Relaxed structures from a DFT study of interstitial O at the coincidence interface of Si-terminated NiSi2(111) with Ta-terminated WC-type TaN(0001)

They can include metastable forms and reference structures, such as a clean host or a free molecule. Learned potentials proposed many of the starting structures, and made any amorphous part.

A slab (N36Ni35OSi70Ta48), relaxed in r2SCAN with the first 45 atoms held:
190
Lattice="9.52 3.2978 0 -7.616 6.5957 0 0 0 37.73" pbc="T T F"
N -1.901 5.497 13.609
N 4.792 1.668 13.718
N -0.963 2.733 13.705
N 0.956 4.913 13.718
N -4.764 6.067 13.705
N 5.685 6.612 13.718
N 0.023 7.691 13.705
N 0.003 0 13.788
N 1.926 2.192 13.76
N 6.664 3.868 13.76
N 3.811 4.398 13.818
N 2.843 7.133 13.76
Ta -2.244 3.912 15.079
Ta -0.357 5.992 15.079
Ta -3.102 6.586 15.079
Ta 6.405 2.235 15.177
Ta 0.641 3.232 15.177
Ta 4.386 7.726 15.177
Ta -1.255 1.158 15.26
Ta 3.573 2.709 15.299
Ta 5.392 5.036 15.299
Ta 2.468 5.448 15.299
Ta -5.982 7.107 15.26
Ta 1.534 8.226 15.26
Si 0.003 0 17.331
Si 5.538 3.339 17.341
Si 2.03 3.431 17.341
Si 3.864 6.423 17.341
Si -1.952 3.1 17.37
Si -3.952 6.74 17.37
Si 0.2 6.652 17.37
Ni -1.901 5.497 17.716
Ni 0.037 2.179 18.001
Ni -5.744 5.477 18.001
Ni 0.003 8.835 18.001
Ni 3.757 2.242 18.319
Ni 5.705 5.429 18.319
Ni 1.97 5.522 18.319
Si -3.797 4.417 18.76
Si -0.018 4.395 18.76
Si -1.888 7.679 18.76
Si 1.878 1.1 18.882
Si 7.633 4.373 18.882
Si 1.921 7.72 18.882
Si 3.811 4.398 19.055
Ta 1.588 0.551 6.509
Ta -1.267 1.099 6.509
Ta 6.35 2.201 6.506
Ta 3.493 2.751 6.511
Ta 0.638 3.298 6.506
Ta -2.22 3.847 6.5
Ta -5.076 4.398 6.506
Ta 5.396 4.947 6.511
Ta 2.543 5.497 6.511
Ta -0.313 6.048 6.5
Ta -3.172 6.598 6.5
Ta 1.59 8.246 6.509
N 0.003 0.001 7.983
N 4.762 1.654 7.977
N 1.908 2.199 7.982
N -0.948 2.747 7.976
N 6.666 3.85 7.982
N 3.811 4.398 7.986
N 0.958 4.946 7.977
N -1.901 5.498 7.968
N -4.76 6.047 7.976
N 5.712 6.595 7.977
N 2.858 7.145 7.982
N 0.004 7.698 7.976
Ta 1.588 0.551 9.402
Ta -1.267 1.099 9.402
Ta 6.35 2.202 9.396
Ta 3.494 2.751 9.406
Ta 0.639 3.297 9.396
Ta -2.22 3.846 9.383
Ta -5.077 4.397 9.397
Ta 5.395 4.947 9.406
Ta 2.543 5.496 9.406
Ta -0.312 6.047 9.383
Ta -3.172 6.599 9.383
Ta 1.59 8.246 9.402
N 4.764 1.659 10.845
N -0.948 2.742 10.843
N 0.962 4.942 10.845
N -1.901 5.497 10.819
N -4.764 6.049 10.843
N 5.706 6.593 10.845
N 0.008 7.701 10.843
N 0.003 0.001 10.862
N 1.912 2.198 10.859
N 6.666 3.853 10.858
N 3.811 4.398 10.869
N 2.855 7.143 10.859
Ta 1.588 0.554 12.315
Ta 6.357 2.21 12.296
Ta 3.499 2.755 12.328
Ta 0.643 3.287 12.296
Ta -2.226 3.841 12.256
Ta 8.251 4.394 12.315
Ta 5.39 4.949 12.328
Ta 2.543 5.489 12.328
Ta -0.304 6.044 12.256
Ta -3.173 6.607 12.256
Ta 4.433 7.697 12.296
Ta 1.593 8.245 12.315
Si -1.902 5.498 20.216
Si 0.002 2.197 20.358
Si -5.71 5.5 20.358
Si 0.006 8.795 20.358
Si 3.803 2.222 20.546
Si 1.929 5.494 20.546
Si 5.7 5.478 20.546
Ni -3.799 4.438 21.146
Ni -0.039 4.383 21.149
Ni -1.868 7.668 21.148
Ni 1.876 1.08 21.219
Ni 7.653 4.38 21.216
Ni 1.905 7.734 21.22
Ni 3.809 4.398 21.388
Si 0.003 0.002 22.034
Si -1.918 3.301 21.97
Si 1.871 3.288 21.996
Si 5.741 3.275 21.994
Si -3.794 6.606 21.968
Si 0.007 6.581 21.969
Si 3.818 6.631 21.999
Si 1.898 1.085 23.55
Si -3.8 4.419 23.505
Si -0.022 4.391 23.506
Si 7.64 4.396 23.547
Si -1.883 7.679 23.506
Si 3.81 4.398 23.644
Si 1.901 7.715 23.551
Ni -1.919 3.298 24.31
Ni 1.872 3.288 24.326
Ni 5.742 3.28 24.32
Ni -3.793 6.604 24.309
Ni 0.01 6.582 24.309
Ni 3.814 6.628 24.329
Ni 0.004 0.005 24.369
Si -0.022 2.203 25.128
Si 3.809 2.201 25.085
Si -5.701 5.514 25.125
Si -1.899 5.494 25.109
Si 1.906 5.496 25.105
Si 5.711 5.495 25.104
Si 0.012 8.778 25.123
Si 0 0.005 26.684
Si -1.912 3.298 26.654
Si 1.888 3.296 26.665
Si 5.723 3.29 26.657
Si -3.798 6.59 26.65
Si 0.001 6.594 26.652
Si 3.808 6.61 26.665
Ni 3.808 2.195 27.394
Ni -5.707 5.507 27.45
Ni -1.891 5.487 27.446
Ni 1.9 5.499 27.429
Ni 5.706 5.493 27.43
Ni 0.006 8.788 27.447
Ni -0.018 2.208 27.452
Si 1.899 1.113 28.224
Si -3.807 4.4 28.227
Si 3.799 4.389 28.212
Si 7.609 4.395 28.236
Si -1.907 7.693 28.216
Si 1.909 7.691 28.237
Si 0.007 4.396 28.278
Si -0.009 2.199 29.815
Si 3.841 2.171 29.762
Si -5.707 5.514 29.818
Si -1.899 5.487 29.829
Si 1.904 5.496 29.801
Si 5.705 5.492 29.802
Si 0.015 8.78 29.811
Ni 1.912 1.131 30.5
Ni -3.816 4.398 30.501
Ni 3.797 4.37 30.49
Ni 7.606 4.38 30.514
Ni -1.896 7.687 30.491
Ni 1.924 7.695 30.514
Ni -0.016 4.407 30.554
Si 5.69 3.287 31.209
Si -3.817 6.612 31.23
Si 3.807 6.573 31.233
Si 0.011 0.013 31.251
Si -1.941 3.28 31.252
Si 0.004 6.632 31.258
Si 1.959 3.27 31.354
O 0.933 3.873 32.399

A slab (N36Ni35OSi70Ta48), relaxed in r2SCAN with the first 45 atoms held:
190
Lattice="9.52 3.2978 0 -7.616 6.5957 0 0 0 37.73" pbc="T T F"
N -1.901 5.497 13.609
N 4.792 1.668 13.718
N -0.963 2.733 13.705
N 0.956 4.913 13.718
N -4.764 6.067 13.705
N 5.685 6.612 13.718
N 0.023 7.691 13.705
N 0.003 0 13.788
N 1.926 2.192 13.76
N 6.664 3.868 13.76
N 3.811 4.398 13.818
N 2.843 7.133 13.76
Ta -2.244 3.912 15.079
Ta -0.357 5.992 15.079
Ta -3.102 6.586 15.079
Ta 6.405 2.235 15.177
Ta 0.641 3.232 15.177
Ta 4.386 7.726 15.177
Ta -1.255 1.158 15.26
Ta 3.573 2.709 15.299
Ta 5.392 5.036 15.299
Ta 2.468 5.448 15.299
Ta -5.982 7.107 15.26
Ta 1.534 8.226 15.26
Si 0.003 0 17.331
Si 5.538 3.339 17.341
Si 2.03 3.431 17.341
Si 3.864 6.423 17.341
Si -1.952 3.1 17.37
Si -3.952 6.74 17.37
Si 0.2 6.652 17.37
Ni -1.901 5.497 17.716
Ni 0.037 2.179 18.001
Ni -5.744 5.477 18.001
Ni 0.003 8.835 18.001
Ni 3.757 2.242 18.319
Ni 5.705 5.429 18.319
Ni 1.97 5.522 18.319
Si -3.797 4.417 18.76
Si -0.018 4.395 18.76
Si -1.888 7.679 18.76
Si 1.878 1.1 18.882
Si 7.633 4.373 18.882
Si 1.921 7.72 18.882
Si 3.811 4.398 19.055
Ta 1.588 0.551 6.509
Ta -1.267 1.099 6.509
Ta 6.35 2.201 6.506
Ta 3.493 2.751 6.511
Ta 0.638 3.298 6.506
Ta -2.219 3.847 6.5
Ta -5.076 4.398 6.506
Ta 5.396 4.947 6.511
Ta 2.543 5.497 6.511
Ta -0.313 6.048 6.5
Ta -3.172 6.598 6.5
Ta 1.59 8.246 6.509
N 0.003 0.001 7.983
N 4.762 1.654 7.977
N 1.908 2.199 7.982
N -0.948 2.747 7.976
N 6.666 3.85 7.982
N 3.811 4.398 7.986
N 0.958 4.946 7.977
N -1.901 5.498 7.968
N -4.76 6.048 7.976
N 5.712 6.595 7.977
N 2.858 7.145 7.982
N 0.004 7.698 7.976
Ta 1.588 0.551 9.402
Ta -1.267 1.099 9.402
Ta 6.35 2.202 9.396
Ta 3.494 2.751 9.406
Ta 0.639 3.297 9.396
Ta -2.22 3.846 9.383
Ta -5.077 4.397 9.397
Ta 5.395 4.947 9.406
Ta 2.543 5.496 9.406
Ta -0.312 6.047 9.383
Ta -3.172 6.599 9.383
Ta 1.59 8.246 9.402
N 4.764 1.659 10.845
N -0.948 2.742 10.843
N 0.962 4.942 10.845
N -1.901 5.497 10.819
N -4.764 6.049 10.843
N 5.706 6.593 10.845
N 0.008 7.701 10.843
N 0.003 0.001 10.862
N 1.912 2.198 10.859
N 6.666 3.853 10.858
N 3.811 4.398 10.869
N 2.855 7.143 10.859
Ta 1.588 0.554 12.315
Ta 6.357 2.21 12.296
Ta 3.499 2.755 12.328
Ta 0.643 3.287 12.296
Ta -2.226 3.841 12.256
Ta 8.251 4.394 12.315
Ta 5.39 4.949 12.328
Ta 2.543 5.489 12.328
Ta -0.304 6.044 12.256
Ta -3.173 6.607 12.256
Ta 4.433 7.697 12.296
Ta 1.593 8.245 12.315
Si -1.902 5.498 20.217
Si 0.002 2.195 20.357
Si -5.712 5.499 20.358
Si 0.006 8.792 20.357
Si 3.806 2.22 20.545
Si 1.929 5.49 20.545
Si 5.701 5.478 20.545
Ni -3.801 4.439 21.148
Ni -0.041 4.38 21.148
Ni 1.878 1.081 21.215
Ni 7.654 4.375 21.215
Ni -1.865 7.668 21.159
Ni 1.905 7.729 21.22
Ni 3.813 4.396 21.381
Si -1.921 3.296 21.964
Si 1.874 3.288 21.991
Si 5.741 3.276 22
Si -7.608 6.594 22.025
Si -3.794 6.606 21.971
Si 0.01 6.575 21.975
Si 3.818 6.626 21.998
Si 1.902 1.089 23.545
Si -3.803 4.419 23.506
Si -0.027 4.384 23.504
Si 7.642 4.387 23.544
Si -1.877 7.678 23.519
Si 3.813 4.399 23.637
Si 1.903 7.707 23.551
Ni -1.931 3.287 24.296
Ni 1.873 3.294 24.313
Ni 5.741 3.287 24.332
Ni -3.796 6.609 24.316
Ni 0.015 6.568 24.322
Ni 3.815 6.623 24.324
Ni -7.599 6.595 24.354
Si -0.022 2.203 25.101
Si 3.804 2.21 25.082
Si -5.698 5.502 25.124
Si -1.906 5.48 25.097
Si 1.919 5.492 25.121
Si 5.701 5.5 25.128
Si 0.017 8.778 25.099
Si -1.93 3.29 26.646
Si 1.889 3.305 26.649
Si 5.722 3.309 26.67
Si -7.609 6.593 26.67
Si -3.806 6.586 26.657
Si 0.008 6.581 26.664
Si 3.805 6.604 26.673
Ni -0.023 2.206 27.405
Ni 3.797 2.212 27.39
Ni -5.705 5.491 27.445
Ni -1.913 5.472 27.419
Ni 0.018 8.79 27.4
Ni 1.919 5.488 27.459
Ni 5.693 5.512 27.469
Si -1.894 7.697 28.132
Si 1.885 1.105 28.17
Si -0.004 4.397 28.225
Si 7.594 4.389 28.223
Si 1.899 7.703 28.24
Si -3.812 4.402 28.311
Si 3.827 4.389 28.305
Si 3.799 2.166 29.714
Si -0.008 2.212 29.756
Si -5.723 5.475 29.823
Si -1.91 5.48 29.82
Si 1.939 5.457 29.841
Si 0.008 8.827 29.812
Si 5.7 5.462 29.907
Ni 1.863 1.085 30.413
Ni -1.851 7.667 30.355
Ni 0.002 4.388 30.506
Ni 7.668 4.439 30.459
Ni 1.923 7.658 30.509
Ni 3.804 4.304 30.636
Ni -3.816 4.458 30.611
Si 1.862 3.246 31.21
Si -1.908 3.295 31.238
Si 9.511 3.299 31.19
Si -0.008 6.61 31.177
Si 3.82 6.575 31.273
Si -3.815 6.75 31.317
Si 4.94 2.504 31.973
O -3.492 7.744 32.65

A slab (N36Ni35OSi70Ta48), relaxed in r2SCAN with the first 45 atoms held:
190
Lattice="9.52 3.2978 0 -7.616 6.5957 0 0 0 37.73" pbc="T T F"
N -1.901 5.497 13.609
N 4.792 1.668 13.718
N -0.963 2.733 13.705
N 0.956 4.913 13.718
N -4.764 6.067 13.705
N 5.685 6.612 13.718
N 0.023 7.691 13.705
N 0.003 0 13.788
N 1.926 2.192 13.76
N 6.664 3.868 13.76
N 3.811 4.398 13.818
N 2.843 7.133 13.76
Ta -2.244 3.912 15.079
Ta -0.357 5.992 15.079
Ta -3.102 6.586 15.079
Ta 6.405 2.235 15.177
Ta 0.641 3.232 15.177
Ta 4.386 7.726 15.177
Ta -1.255 1.158 15.26
Ta 3.573 2.709 15.299
Ta 5.392 5.036 15.299
Ta 2.468 5.448 15.299
Ta -5.982 7.107 15.26
Ta 1.534 8.226 15.26
Si 0.003 0 17.331
Si 5.538 3.339 17.341
Si 2.03 3.431 17.341
Si 3.864 6.423 17.341
Si -1.952 3.1 17.37
Si -3.952 6.74 17.37
Si 0.2 6.652 17.37
Ni -1.901 5.497 17.716
Ni 0.037 2.179 18.001
Ni -5.744 5.477 18.001
Ni 0.003 8.835 18.001
Ni 3.757 2.242 18.319
Ni 5.705 5.429 18.319
Ni 1.97 5.522 18.319
Si -3.797 4.417 18.76
Si -0.018 4.395 18.76
Si -1.888 7.679 18.76
Si 1.878 1.1 18.882
Si 7.633 4.373 18.882
Si 1.921 7.72 18.882
Si 3.811 4.398 19.055
Ta -0.547 5.499 5.06
O 0.919 6.693 5.48
Ta 3.481 2.756 6.516
Ta 0.6 3.348 6.526
Ta -2.235 3.848 6.537
Ta -5.061 4.401 6.529
Ta 8.248 4.353 6.508
Ta 5.375 4.926 6.521
Ta 2.435 5.484 6.502
Ta -3.061 6.506 6.496
Ta -5.993 7.15 6.517
Ta 1.63 8.268 6.535
Ta -1.256 8.755 6.532
N 0.005 0.02 7.985
N 1.929 2.18 7.981
N -0.948 2.744 7.99
N 6.658 3.851 7.975
N 3.797 4.388 7.97
N 1.017 4.896 8.031
N -1.98 5.46 8.04
N -4.763 6.04 7.979
N 5.68 6.573 7.991
N 2.855 7.156 7.993
N 0.024 7.785 8.02
N -2.836 8.246 7.977
Ta -0.314 6.051 9.293
Ta 1.592 0.552 9.408
Ta -1.266 1.107 9.408
Ta 6.358 2.208 9.401
Ta 3.499 2.743 9.409
Ta 0.649 3.296 9.402
Ta -2.229 3.844 9.394
Ta 5.388 4.944 9.412
Ta 2.541 5.487 9.407
Ta -3.176 6.592 9.384
Ta 4.434 7.691 9.409
Ta 1.584 8.258 9.411
N 0.96 4.944 10.836
N -1.896 5.5 10.812
N 0.007 7.697 10.835
N 0.003 0.005 10.87
N 4.764 1.66 10.853
N 1.915 2.196 10.866
N -0.947 2.74 10.854
N 6.666 3.857 10.866
N 3.809 4.396 10.875
N -4.765 6.049 10.851
N 5.701 6.589 10.855
N 2.853 7.142 10.87
Ta -0.306 6.044 12.234
Ta 1.588 0.555 12.317
Ta 6.357 2.208 12.294
Ta 3.5 2.754 12.329
Ta 0.643 3.288 12.294
Ta -2.225 3.842 12.256
Ta 8.251 4.396 12.317
Ta 5.389 4.949 12.33
Ta 2.541 5.489 12.325
Ta -3.172 6.606 12.254
Ta 4.431 7.696 12.299
Ta 1.592 8.244 12.314
Si -1.898 5.496 20.215
Si 0.004 2.196 20.357
Si -5.707 5.498 20.357
Si 0.009 8.794 20.357
Si 3.806 2.22 20.546
Si 1.933 5.492 20.546
Si 5.703 5.477 20.546
Ni -3.795 4.438 21.148
Ni -0.035 4.381 21.149
Ni -1.865 7.666 21.148
Ni 1.877 1.078 21.218
Ni 7.655 4.378 21.218
Ni 1.909 7.731 21.219
Ni 3.813 4.395 21.387
Si -1.914 3.299 21.969
Si 1.876 3.285 21.997
Si 5.743 3.271 21.997
Si -7.611 6.594 22.034
Si -3.792 6.606 21.968
Si 0.011 6.579 21.969
Si 3.822 6.628 21.998
Si 1.899 1.084 23.547
Si -3.794 4.42 23.505
Si -0.016 4.388 23.505
Si 7.642 4.391 23.548
Si -1.877 7.676 23.504
Si 1.907 7.711 23.549
Si 3.816 4.395 23.643
Ni -1.914 3.295 24.311
Ni 1.879 3.285 24.327
Ni 5.744 3.273 24.327
Ni -3.793 6.609 24.31
Ni 0.017 6.579 24.31
Ni 3.822 6.626 24.328
Ni -7.609 6.594 24.372
Si -0.014 2.198 25.124
Si 3.811 2.201 25.103
Si -5.695 5.511 25.124
Si -1.899 5.495 25.099
Si 1.915 5.494 25.103
Si 5.716 5.49 25.103
Si 0.014 8.774 25.124
Si -1.901 3.296 26.648
Si -3.798 6.596 26.648
Si 0.008 6.588 26.648
Si 1.898 3.292 26.661
Si 5.728 3.285 26.661
Si -7.609 6.593 26.683
Si 3.818 6.604 26.661
Ni 3.812 2.197 27.432
Ni -1.897 5.493 27.43
Ni 1.914 5.494 27.432
Ni 5.718 5.488 27.432
Ni -0.004 2.198 27.453
Ni -5.696 5.501 27.453
Ni 0.01 8.779 27.453
Si 1.908 1.101 28.227
Si -3.797 4.391 28.223
Si 0.006 4.397 28.223
Si 3.815 4.393 28.219
Si 7.619 4.387 28.227
Si -1.9 7.688 28.223
Si 1.918 7.69 28.227
Si 0.007 2.192 29.814
Si 3.818 2.19 29.804
Si -5.697 5.491 29.814
Si -1.893 5.488 29.803
Si 1.915 5.489 29.803
Si 5.724 5.487 29.803
Si 0.012 8.782 29.814
Ni 1.914 1.095 30.511
Ni -3.794 4.387 30.506
Ni 0.011 4.393 30.506
Ni 3.818 4.389 30.503
Ni 7.624 4.386 30.511
Ni -1.896 7.686 30.506
Ni 1.918 7.686 30.51
Si -1.892 3.29 31.222
Si 1.915 3.294 31.218
Si 5.72 3.289 31.218
Si -7.605 6.588 31.223
Si -3.798 6.587 31.223
Si 0.011 6.59 31.222
Si 3.822 6.587 31.217

A slab (N36Ni35OSi70Ta48), relaxed in r2SCAN with the first 45 atoms held:
190
Lattice="9.52 3.2978 0 -7.616 6.5957 0 0 0 37.73" pbc="T T F"
N -1.901 5.497 13.609
N 4.792 1.668 13.718
N -0.963 2.733 13.705
N 0.956 4.913 13.718
N -4.764 6.067 13.705
N 5.685 6.612 13.718
N 0.023 7.691 13.705
N 0.003 0 13.788
N 1.926 2.192 13.76
N 6.664 3.868 13.76
N 3.811 4.398 13.818
N 2.843 7.133 13.76
Ta -2.244 3.912 15.079
Ta -0.357 5.992 15.079
Ta -3.102 6.586 15.079
Ta 6.405 2.235 15.177
Ta 0.641 3.232 15.177
Ta 4.386 7.726 15.177
Ta -1.255 1.158 15.26
Ta 3.573 2.709 15.299
Ta 5.392 5.036 15.299
Ta 2.468 5.448 15.299
Ta -5.982 7.107 15.26
Ta 1.534 8.226 15.26
Si 0.003 0 17.331
Si 5.538 3.339 17.341
Si 2.03 3.431 17.341
Si 3.864 6.423 17.341
Si -1.952 3.1 17.37
Si -3.952 6.74 17.37
Si 0.2 6.652 17.37
Ni -1.901 5.497 17.716
Ni 0.037 2.179 18.001
Ni -5.744 5.477 18.001
Ni 0.003 8.835 18.001
Ni 3.757 2.242 18.319
Ni 5.705 5.429 18.319
Ni 1.97 5.522 18.319
Si -3.797 4.417 18.76
Si -0.018 4.395 18.76
Si -1.888 7.679 18.76
Si 1.878 1.1 18.882
Si 7.633 4.373 18.882
Si 1.921 7.72 18.882
Si 3.811 4.398 19.055
O -1.85 5.761 5.134
Ta -2.217 3.852 5.339
Ta 1.575 0.551 6.517
Ta -1.252 1.175 6.53
Ta 6.36 2.252 6.52
Ta 3.478 2.75 6.518
Ta 0.528 3.285 6.542
Ta -4.979 4.345 6.543
Ta 5.412 5.023 6.532
Ta 2.556 5.492 6.518
Ta -0.336 6.047 6.495
Ta -3.149 6.589 6.495
Ta 1.605 8.239 6.516
N 4.758 1.674 7.973
N 1.911 2.192 7.98
N 6.667 3.856 7.995
N 3.794 4.395 7.986
N 0.943 4.948 7.976
N -1.884 5.585 8.007
N -4.744 6.044 7.975
N -7.598 6.587 7.984
N 2.853 7.14 7.981
N 0.016 7.716 7.972
N -0.886 2.686 8.061
N 5.632 6.561 8.063
Ta -2.22 3.848 9.307
Ta -1.258 1.095 9.413
Ta 6.352 2.209 9.4
Ta 3.49 2.752 9.41
Ta 0.64 3.292 9.406
Ta 5.386 4.947 9.417
Ta 2.534 5.495 9.409
Ta -0.317 6.059 9.382
Ta -3.162 6.608 9.382
Ta -6.019 7.142 9.405
Ta 4.441 7.691 9.406
Ta 1.595 8.245 9.406
N -0.951 2.746 10.841
N -1.902 5.493 10.808
N 5.71 6.595 10.844
N 0.008 7.704 10.848
N 4.765 1.663 10.85
N 1.913 2.196 10.867
N 6.666 3.852 10.873
N 3.807 4.397 10.877
N 0.961 4.944 10.855
N -4.762 6.051 10.853
N -7.609 6.595 10.869
N 2.853 7.141 10.867
Ta -2.225 3.842 12.237
Ta 1.589 0.554 12.316
Ta -1.269 1.098 12.315
Ta 6.357 2.211 12.297
Ta 3.499 2.755 12.329
Ta 0.642 3.288 12.296
Ta 5.39 4.951 12.328
Ta 2.542 5.49 12.329
Ta -0.306 6.044 12.253
Ta -3.172 6.606 12.253
Ta 4.434 7.697 12.296
Ta 1.594 8.245 12.317
Si -1.901 5.499 20.215
Si 0.001 2.199 20.357
Si -5.71 5.501 20.357
Si 0.006 8.796 20.357
Si 3.802 2.223 20.546
Si 1.93 5.495 20.546
Si 5.699 5.481 20.546
Ni -3.798 4.441 21.149
Ni -0.038 4.384 21.149
Ni -1.868 7.67 21.148
Ni 1.873 1.082 21.218
Ni 7.651 4.381 21.219
Ni 1.906 7.735 21.219
Ni 3.81 4.399 21.387
Si 0.001 0.003 22.035
Si -1.918 3.303 21.97
Si 1.872 3.289 21.998
Si 5.739 3.275 21.998
Si -3.796 6.61 21.968
Si 0.007 6.583 21.969
Si 3.819 6.632 21.998
Si 1.892 1.09 23.548
Si -3.801 4.426 23.505
Si -0.022 4.394 23.505
Si 7.636 4.397 23.548
Si -1.883 7.682 23.505
Si 1.901 7.718 23.549
Si 3.809 4.402 23.643
Ni -1.921 3.302 24.311
Ni 1.873 3.292 24.328
Ni 5.737 3.28 24.328
Ni -3.8 6.616 24.311
Ni 0.01 6.586 24.311
Ni 3.816 6.633 24.329
Ni 0 0.005 24.372
Si -0.021 2.205 25.125
Si 3.804 2.208 25.103
Si -5.702 5.518 25.125
Si -1.906 5.502 25.099
Si 1.908 5.501 25.104
Si 5.709 5.497 25.104
Si 0.007 8.781 25.124
Si -1.91 3.305 26.649
Si -3.807 6.605 26.648
Si -0.001 6.597 26.648
Si -0.002 0.006 26.683
Si 1.89 3.301 26.662
Si 5.719 3.294 26.661
Si 3.81 6.614 26.662
Ni 3.803 2.207 27.433
Ni -1.906 5.502 27.431
Ni 1.905 5.503 27.433
Ni 5.709 5.498 27.433
Ni -0.013 2.208 27.454
Ni -5.705 5.51 27.454
Ni 0.001 8.788 27.454
Si 1.899 1.111 28.228
Si -3.806 4.4 28.223
Si -0.003 4.406 28.224
Si 3.805 4.402 28.22
Si 7.61 4.396 28.228
Si -1.91 7.697 28.224
Si 1.909 7.699 28.227
Si -0.003 2.202 29.815
Si 3.808 2.2 29.805
Si -5.707 5.502 29.815
Si -1.903 5.499 29.804
Si 1.905 5.5 29.804
Si 5.714 5.497 29.804
Si 0.002 8.792 29.815
Ni 1.903 1.105 30.512
Ni -3.805 4.398 30.507
Ni 0.001 4.403 30.507
Ni 3.808 4.4 30.504
Ni 7.614 4.397 30.512
Ni -1.907 7.696 30.507
Ni 1.908 7.697 30.511
Si 0.001 0.003 31.224
Si -1.902 3.301 31.223
Si 1.905 3.304 31.219
Si 5.71 3.299 31.218
Si -3.808 6.598 31.224
Si 0.001 6.6 31.224
Si 3.812 6.597 31.218
